Relaxed crystal structures

NbO2 (P63/mmc), no spin, relaxed in r2SCAN:
{"group": "P6_3/mmc", "cell": {"a": 2.965, "c": 9.957}, "sites": [["Nb", "2d", "1/3", "2/3", 0.75], ["O", "4f", "1/3", "2/3", 0.1328]]}

SrNb3O6 (Immm), relaxed in r2SCAN:
{"group": "Immm", "cell": {"a": 7.166, "b": 10.461, "c": 6.741}, "sites": [["Sr", "4j", 0.5, 0, 0.255], ["Nb", "4i", 0, 0, 0.1907], ["Nb", "8n", 0.2272, 0.2197, 0], ["O", "16o", 0.1947, 0.1356, 0.2712], ["O", "4g", 0, 0.3286, 0], ["O", "4h", 0.5, 0.1694, 0]]}

Nb3O7 (I-4m2), relaxed in r2SCAN:
{"group": "I-4m2", "cell": {"a": 3.868, "c": 18.244}, "sites": [["Nb", "2a", 0, 0, 0], ["Nb", "4f", 0, 0.5, 0.1459], ["O", "2c", 0, 0.5, 0.25], ["O", "4f", 0, 0.5, 0.0231], ["O", "4e", 0, 0, 0.1124], ["O", "4e", 0, 0, 0.3563]]}

Nb5O12 (I-4), relaxed in r2SCAN:
{"group": "I-4", "cell": {"a": 11.015, "c": 3.797}, "sites": [["Nb", "2d", 0, 0.5, 0.75], ["Nb", "8g", 0.126, 0.2107, 0.0169], ["O", "8g", 0.1735, 0.0373, -0.005], ["O", "8g", 0.3263, 0.2742, 0.0084], ["O", "8g", 0.3891, 0.9103, 0.9936]]}
